Relaxed structures from a DFT study of Be on Al's site next to a vacancy of Al in AlN (P63mc)

They can include metastable forms and reference structures, such as a clean host or a free molecule. Learned potentials proposed many of the starting structures, and made any amorphous part.

A periodic cell (Al78BeN80, charge -2), relaxed in HSE06:
159
Lattice="-12.4285 0 0 6.2142 -5.3817 9.9579 -1.5536 13.4542 0" pbc="T T T"
Al -12.418 1.784 0.012
Al -3.119 1.779 0.006
Al -10.862 4.475 0.012
Al -7.775 4.483 0.001
Al -9.32 7.185 0.008
Al -6.218 7.184 0.005
Al -10.871 9.875 0.011
Al -7.766 9.895 0.044
Al -4.664 9.868 0.004
Al -1.553 9.871 0.002
Al -9.292 12.547 0.01
Al -6.238 12.541 0.046
Al -12.417 12.564 0.007
Al -3.113 12.557 0.006
Al -9.324 1.793 0.057
N -6.004 1.917 1.822
N -10.864 -0.902 1.906
N -4.7 -0.942 1.927
N -1.563 -0.908 1.907
N -3.126 1.774 1.906
N -0.032 1.78 1.908
N -9.454 1.876 1.854
N -10.886 4.518 1.907
N -7.775 4.503 1.901
N -4.666 4.496 1.902
N -1.562 4.477 1.888
N -9.322 7.198 1.906
N -6.217 7.186 1.905
N -3.104 7.176 1.885
N -0.01 7.18 1.887
N -10.886 9.859 1.906
N -7.758 9.899 1.922
N -4.656 9.859 1.9
N -1.556 9.87 1.902
N -9.209 12.229 1.863
Al -4.665 0.814 2.529
Al -10.841 0.917 2.487
Al -1.564 0.888 2.494
Al -9.329 3.556 2.486
Al -6.238 3.632 2.523
Al -3.118 3.574 2.48
Al 0.007 3.58 2.473
Al -10.877 6.294 2.482
Al -7.777 6.292 2.491
Al -4.661 6.291 2.481
Al -1.555 6.271 2.472
Al -9.3 9.012 2.491
Al -6.232 8.998 2.491
Al -3.108 8.97 2.48
Al -0.004 8.969 2.483
Al -10.866 11.658 2.519
Al -4.696 11.653 2.491
Al -1.549 11.668 2.491
Be -7.724 11.628 2.551
N -9.324 -1.798 4.403
N -6.201 -1.807 4.354
N -3.102 -1.799 4.394
N 0.003 -1.793 4.394
N -4.653 0.893 4.41
N -1.558 0.897 4.395
N 1.545 0.896 4.397
N -9.325 3.6 4.399
N -6.214 3.598 4.405
N -3.11 3.585 4.384
N -0.001 3.588 4.382
N -7.769 6.28 4.393
N -4.658 6.28 4.384
N -1.555 6.276 4.377
N 1.552 6.286 4.387
N -9.324 8.969 4.395
N -6.208 8.963 4.392
N -3.104 8.967 4.383
N -0.003 8.969 4.387
N -7.75 0.891 4.643
Al -7.73 -0.89 4.945
Al -9.291 1.777 4.949
Al -7.766 9.892 4.95
Al -4.688 -0.916 4.958
Al -1.557 -0.897 4.974
Al 1.566 -0.887 4.979
Al -6.229 1.779 4.991
Al -3.111 1.79 4.984
Al 0.005 1.792 4.973
Al -7.776 4.48 4.986
Al -4.659 4.485 4.981
Al -1.554 4.479 4.966
Al 1.556 4.484 4.971
Al -9.322 7.181 4.977
Al -6.215 7.177 4.974
Al -3.106 7.176 4.971
Al 0 7.175 4.968
Al -4.661 9.865 4.975
Al -1.553 9.868 4.976
Al 1.557 9.87 4.979
N -6.209 -3.599 6.869
N -3.102 -3.593 6.873
N -0.002 -3.591 6.88
N 3.102 -3.6 6.88
N -7.764 -0.947 6.901
N -4.659 -0.901 6.876
N -1.552 -0.894 6.873
N 1.555 -0.898 6.884
N -6.173 1.818 6.915
N -3.099 1.798 6.886
N -0.007 1.797 6.88
N 3.074 1.814 6.897
N -7.766 4.488 6.889
N -4.651 4.492 6.881
N -1.554 4.482 6.864
N 1.546 4.494 6.879
N -9.322 7.173 6.882
N -6.211 7.169 6.873
N -3.105 7.176 6.867
N 0 7.172 6.861
Al -7.766 0.889 7.356
Al -6.21 -1.807 7.468
Al -3.108 -1.795 7.463
Al 0 -1.789 7.458
Al 3.111 -1.803 7.469
Al -4.652 0.892 7.474
Al -1.552 0.898 7.47
Al 1.551 0.903 7.466
Al -6.206 3.593 7.477
Al -3.102 3.591 7.476
Al -0.004 3.591 7.47
Al 3.1 3.588 7.467
Al -7.766 6.281 7.472
Al -4.656 6.282 7.47
Al -1.549 6.275 7.456
Al 1.548 6.282 7.474
Al -6.214 8.967 7.464
Al -3.112 8.964 7.476
Al 0 8.958 7.466
Al 3.112 8.971 7.466
N -4.663 -4.496 9.35
N -3.098 -1.789 9.349
N 4.661 0.892 9.329
N -1.543 6.274 9.33
N -1.555 -4.498 9.376
N 1.55 -4.503 9.358
N 4.658 -4.486 9.369
N -6.203 -1.804 9.377
N -0.007 -1.79 9.351
N 3.095 -1.805 9.377
N -4.65 0.894 9.377
N -1.553 0.902 9.372
N 1.544 0.896 9.373
N -6.212 3.599 9.377
N -3.102 3.599 9.375
N -0.005 3.594 9.37
N 3.106 3.596 9.372
N -7.767 6.283 9.374
N -4.654 6.283 9.364
N 1.547 6.281 9.374
Al -0.011 -3.594 9.914
Al 4.662 -0.898 9.932
Al -6.22 1.787 9.931
Al 3.115 1.788 9.929
Al 1.545 -0.9 9.957
